Relaxed structures: P4/nmm SnO(001) on F-43m BP(110)

5 cells of SnO(001) on 5 of BP(110), with [110] along [1-1-2]; the film is strained by +4.9% and −4.2% in the plane and +0.6% along its normal. The learned potential PET-MAD placed the film on the substrate, for up to three pairs of terminations. DFT then relaxed up to 6 Å on each side of the interface, with the rest of the substrate held and the rest of the film rigid, and the same atoms of each slab alone.

The interface (70 B, 50 O, 70 P and 50 Sn atoms), relaxed in r2SCAN+rVV10:
240
Lattice="3.201 4.527 0 -9.6031 9.0539 0 0 0 60.48" pbc="T T F"
P 0.001 1.087 7.877
P -3.201 5.614 7.877
P 0.001 5.614 7.877
P -6.402 10.141 7.877
P -3.201 10.141 7.877
B -1.599 2.029 8.347
B -4.801 6.556 8.347
B -1.599 6.556 8.347
B -8.002 11.083 8.347
B -4.8 11.083 8.347
B 0 0.004 9.595
P -1.6 3.427 9.618
P 1.601 3.427 9.618
B -3.201 4.531 9.595
B 0 4.531 9.595
P -8.002 7.954 9.618
P -4.801 7.954 9.618
P -1.6 7.954 9.618
B -6.402 9.058 9.595
B -3.201 9.058 9.595
P 0.001 1.128 11.215
B -1.599 2.262 11.228
P -3.2 5.655 11.215
P 0.001 5.655 11.215
B -4.801 6.789 11.228
B -1.599 6.789 11.228
P -6.401 10.182 11.215
P -3.2 10.182 11.215
B -8.002 11.316 11.228
B -4.801 11.316 11.228
B 0 0 12.822
P -1.6 3.395 12.822
P 1.601 3.395 12.822
B -3.201 4.527 12.822
B 0 4.527 12.822
P -8.003 7.922 12.822
P -4.802 7.922 12.822
P -1.6 7.922 12.822
B -6.402 9.054 12.822
B -3.201 9.054 12.822
P 0 1.132 14.422
B -1.6 2.264 14.422
B 1.601 2.264 14.422
P -3.201 5.659 14.422
P 0 5.659 14.422
B -4.802 6.79 14.422
B -1.6 6.79 14.422
P -6.402 10.186 14.422
P -3.201 10.186 14.422
B -4.802 11.317 14.422
B 0 0 16.023
P -1.6 3.395 16.023
P 1.601 3.395 16.023
B -3.201 4.527 16.023
B 0 4.527 16.023
P -8.003 7.922 16.023
P -4.802 7.922 16.023
P -1.6 7.922 16.023
B -6.402 9.054 16.023
B -3.201 9.054 16.023
P 0 1.132 17.623
B -1.6 2.264 17.623
B 1.601 2.264 17.623
P -3.201 5.659 17.623
P 0 5.659 17.623
B -4.802 6.79 17.623
B -1.6 6.79 17.623
P -6.402 10.186 17.623
P -3.201 10.186 17.623
B -4.802 11.317 17.623
B 0 0 19.224
P -1.6 3.395 19.224
P 1.601 3.395 19.224
B -3.201 4.527 19.224
B 0 4.527 19.224
P -8.003 7.922 19.224
P -4.802 7.922 19.224
P -1.6 7.922 19.224
B -6.402 9.054 19.224
B -3.201 9.054 19.224
P 0 1.132 20.824
B -1.6 2.264 20.824
B 1.601 2.264 20.824
P -3.201 5.659 20.824
P 0 5.659 20.824
B -4.802 6.79 20.824
B -1.6 6.79 20.824
P -6.402 10.186 20.824
P -3.201 10.186 20.824
B -4.802 11.317 20.824
B 0 0 22.425
P -1.6 3.395 22.425
P 1.601 3.395 22.425
B -3.201 4.527 22.425
B 0 4.527 22.425
P -8.003 7.922 22.425
P -4.802 7.922 22.425
P -1.6 7.922 22.425
B -6.402 9.054 22.425
B -3.201 9.054 22.425
P 0.004 1.129 24.017
B -1.606 2.254 24.003
P -3.194 5.661 24.049
P -0.005 5.654 24.026
B -4.786 6.797 24.041
P -6.386 10.186 24.019
P -3.183 10.185 24.034
B -7.997 11.311 24.015
B -4.783 11.313 24.022
B -1.594 6.798 24.052
P -1.608 3.367 25.597
P 1.603 3.387 25.608
B -0.015 4.498 25.61
P -7.975 7.925 25.613
B -6.374 9.057 25.616
B -6.384 13.552 25.594
B -3.182 4.541 25.674
P -4.771 7.928 25.655
P -1.58 7.938 25.685
B -3.179 9.073 25.657
B -1.598 2.139 27.099
P 0.026 1.09 27.182
P -0.003 5.586 27.243
P -6.381 10.218 27.189
B -7.994 11.305 27.186
B -4.786 11.366 27.231
P -3.158 5.675 27.33
B -4.766 6.835 27.298
B -1.564 6.782 27.312
P -3.186 10.231 27.254
P -1.587 3.165 28.687
B -0.01 4.336 28.734
P 1.627 3.307 28.841
B 3.176 4.496 28.766
B -6.393 9.118 28.766
B -3.042 4.446 28.854
P -7.979 7.961 28.878
P -4.795 8.014 28.913
P -1.549 8.07 28.878
B -3.174 9.167 28.888
Sn -6.543 10.616 30.53
Sn -0.456 1.288 30.643
Sn -6.187 6.395 30.552
Sn -1.252 4.766 30.659
Sn -1.684 7.865 31.359
O -0.417 3.107 31.677
O -4.752 10.443 31.71
O -6.585 12.317 31.727
O -8.206 10.15 31.825
O -6.269 8.037 31.92
O -5.172 5.253 32.001
O 1.348 5.295 32.055
O -3.511 7.443 32.102
O -3.051 3.745 32.234
O -1.341 6.026 32.391
Sn 1.268 3.214 32.925
Sn -8.095 8.231 32.929
Sn -4.672 8.883 33.074
Sn -3.474 5.651 33.289
Sn 0.526 6.578 33.434
Sn -0.601 0.61 35.771
Sn -1.241 4.232 35.771
Sn -5.723 6.948 35.771
Sn -1.881 7.854 35.771
Sn -6.363 10.57 35.771
O -3.162 3.78 36.86
O 0.679 4.685 36.86
O -3.803 7.401 36.86
O -8.284 10.117 36.86
O -4.443 11.023 36.86
O -0.922 2.421 36.978
O -5.403 5.137 36.978
O -1.562 6.043 36.978
O -6.043 8.759 36.978
O -6.684 12.38 36.978
Sn 1 2.874 38.066
Sn -3.481 5.59 38.066
Sn 0.36 6.496 38.066
Sn -7.962 8.306 38.066
Sn -4.121 9.212 38.066
Sn -0.601 0.61 40.572
Sn -1.241 4.232 40.572
Sn -5.723 6.948 40.572
Sn -1.881 7.854 40.572
Sn -6.363 10.57 40.572
O -3.162 3.78 41.661
O 0.679 4.685 41.661
O -3.803 7.401 41.661
O -8.284 10.117 41.661
O -4.443 11.023 41.661
O -0.922 2.421 41.779
O -5.403 5.137 41.779
O -1.562 6.043 41.779
O -6.043 8.759 41.779
O -6.684 12.38 41.779
Sn 1 2.874 42.867
Sn -3.481 5.59 42.867
Sn 0.36 6.496 42.867
Sn -7.962 8.306 42.867
Sn -4.121 9.212 42.867
Sn -0.601 0.61 45.373
Sn -1.241 4.232 45.373
Sn -5.723 6.948 45.373
Sn -1.881 7.854 45.373
Sn -6.363 10.57 45.373
O -3.162 3.78 46.462
O 0.679 4.685 46.462
O -3.803 7.401 46.462
O -8.284 10.117 46.462
O -4.443 11.023 46.462
O -0.922 2.421 46.58
O -5.403 5.137 46.58
O -1.562 6.043 46.58
O -6.043 8.759 46.58
O -6.684 12.38 46.58
Sn 1 2.874 47.669
Sn -3.481 5.59 47.669
Sn 0.36 6.496 47.669
Sn -7.962 8.306 47.669
Sn -4.121 9.212 47.669
Sn -0.602 0.615 50.337
Sn -1.242 4.237 50.337
Sn -5.723 6.953 50.337
Sn -1.882 7.858 50.337
Sn -6.364 10.575 50.337
O -3.165 3.785 51.42
O 0.676 4.69 51.42
O -3.805 7.406 51.42
O -8.287 10.122 51.42
O -4.446 11.028 51.42
O -0.925 2.426 51.553
O -5.406 5.142 51.553
O -1.565 6.048 51.553
O -6.046 8.764 51.553
O -6.686 12.385 51.553
Sn 0.999 2.879 52.642
Sn -3.482 5.595 52.642
Sn 0.359 6.5 52.642
Sn -7.964 8.311 52.642
Sn -4.123 9.217 52.642

The strained slab of P4/nmm SnO(001) alone (50 O and 50 Sn atoms), relaxed in r2SCAN+rVV10:
100
Lattice="3.201 4.527 0 -9.6031 9.0539 0 0 0 35.84" pbc="T T F"
Sn -0.216 0.613 7.073
Sn -0.857 4.234 7.074
Sn -5.338 6.95 7.074
Sn -1.497 7.855 7.074
Sn -5.978 10.572 7.074
O -2.778 3.781 8.161
O 1.064 4.687 8.161
O -3.418 7.403 8.161
O -7.899 10.118 8.161
O -4.058 11.024 8.161
O -0.537 2.423 8.292
O -5.018 5.139 8.292
O -1.176 6.045 8.292
O -5.659 8.761 8.292
O -6.299 12.383 8.292
Sn 1.384 2.875 9.376
Sn -3.097 5.592 9.376
Sn 0.744 6.497 9.376
Sn -7.579 8.308 9.376
Sn -3.738 9.213 9.376
Sn -0.214 0.609 11.973
Sn -0.855 4.23 11.973
Sn -5.336 6.947 11.973
Sn -1.495 7.852 11.973
Sn -5.976 10.568 11.973
O -2.776 3.778 13.062
O 1.065 4.683 13.062
O -3.416 7.399 13.062
O -7.898 10.116 13.062
O -4.056 11.021 13.062
O -0.535 2.419 13.18
O -5.017 5.135 13.18
O -1.175 6.041 13.18
O -5.657 8.757 13.18
O -6.297 12.379 13.18
Sn 1.387 2.872 14.268
Sn -3.095 5.588 14.268
Sn 0.747 6.494 14.268
Sn -7.576 8.305 14.268
Sn -3.735 9.21 14.268
Sn -0.214 0.609 16.774
Sn -0.855 4.23 16.774
Sn -5.336 6.947 16.774
Sn -1.495 7.852 16.774
Sn -5.976 10.568 16.774
O -2.776 3.778 17.863
O 1.065 4.683 17.863
O -3.416 7.399 17.863
O -7.898 10.116 17.863
O -4.056 11.021 17.863
O -0.535 2.419 17.981
O -5.017 5.135 17.981
O -1.175 6.041 17.981
O -5.657 8.757 17.981
O -6.297 12.379 17.981
Sn 1.387 2.872 19.069
Sn -3.095 5.588 19.069
Sn 0.747 6.494 19.069
Sn -7.576 8.305 19.069
Sn -3.735 9.21 19.069
Sn -0.214 0.609 21.575
Sn -0.855 4.23 21.575
Sn -5.336 6.947 21.575
Sn -1.495 7.852 21.575
Sn -5.976 10.568 21.575
O -2.776 3.778 22.664
O 1.065 4.683 22.664
O -3.416 7.399 22.664
O -7.898 10.116 22.664
O -4.056 11.021 22.664
O -0.535 2.419 22.782
O -5.017 5.135 22.782
O -1.175 6.041 22.782
O -5.657 8.757 22.782
O -6.297 12.379 22.782
Sn 1.387 2.872 23.87
Sn -3.095 5.588 23.87
Sn 0.747 6.494 23.87
Sn -7.576 8.305 23.87
Sn -3.735 9.21 23.87
Sn -0.215 0.614 26.539
Sn -0.856 4.235 26.539
Sn -5.337 6.951 26.539
Sn -1.496 7.857 26.539
Sn -5.977 10.573 26.539
O -2.779 3.783 27.622
O 1.063 4.688 27.622
O -3.419 7.405 27.622
O -7.9 10.121 27.622
O -4.059 11.026 27.622
O -0.538 2.424 27.755
O -5.02 5.141 27.755
O -1.178 6.046 27.755
O -5.66 8.762 27.755
O -6.3 12.384 27.755
Sn 1.385 2.877 28.844
Sn -3.096 5.593 28.844
Sn 0.745 6.499 28.844
Sn -7.578 8.309 28.844
Sn -3.736 9.215 28.844
